Relaxed crystal structures

Bi2NiMnO6 (C2/c), relaxed in r2SCAN+U+rVV10:
{"group": "C2/c", "cell": {"a": 9.431, "b": 5.4, "c": 9.553, "beta": 107.71}, "sites": [["Bi", "8f", 0.1316, 0.2246, 0.6244], ["Ni", "4e", 0, 0.2376, 0.25], ["Mn", "4c", 0.25, 0.25, 0], ["O", "8f", 0.0909, 0.1946, 0.082], ["O", "8f", 0.151, 0.0381, 0.8426], ["O", "8f", 0.1602, 0.4639, 0.3865]]}

PbNi(BO3)2 (R-3), relaxed in r2SCAN+U+rVV10:
{"group": "R-3", "cell": {"a": 4.778, "c": 15.056}, "sites": [["Pb", "3a", 0, 0, 0], ["Ni", "3b", 0, 0, 0.5], ["B", "6c", 0, 0, 0.2476], ["O", "18f", 0.0153, 0.2952, 0.2481]]}

SrNi2(AsO4)2 (R-3), relaxed in r2SCAN+U+rVV10:
{"group": "R-3", "cell": {"a": 4.928, "c": 21.879}, "sites": [["Sr", "3a", 0, 0, 0], ["Ni", "6c", 0, 0, 0.1704], ["As", "6c", 0, 0, 0.4202], ["O", "6c", 0, 0, 0.3446], ["O", "18f", 0.0114, 0.3296, 0.1114]]}

BiNiO(AsO4) (P-1), relaxed in r2SCAN+U+rVV10:
{"group": "P-1", "cell": {"a": 5.213, "b": 6.695, "c": 6.79, "alpha": 111.15, "beta": 107.69, "gamma": 95.36}, "sites": [["Bi", "2i", 0.0875, 0.2648, 0.0285], ["Ni", "2i", 0.3305, 0.8625, 0.737], ["As", "2i", 0.3442, 0.3136, 0.6128], ["O", "2i", 0.0839, 0.2786, 0.3737], ["O", "2i", 0.2298, 0.1485, 0.7227], ["O", "2i", 0.2701, -0.0004, 0.0494], ["O", "2i", 0.3611, 0.7376, 0.4244], ["O", "2i", 0.4164, 0.5822, 0.801]]}
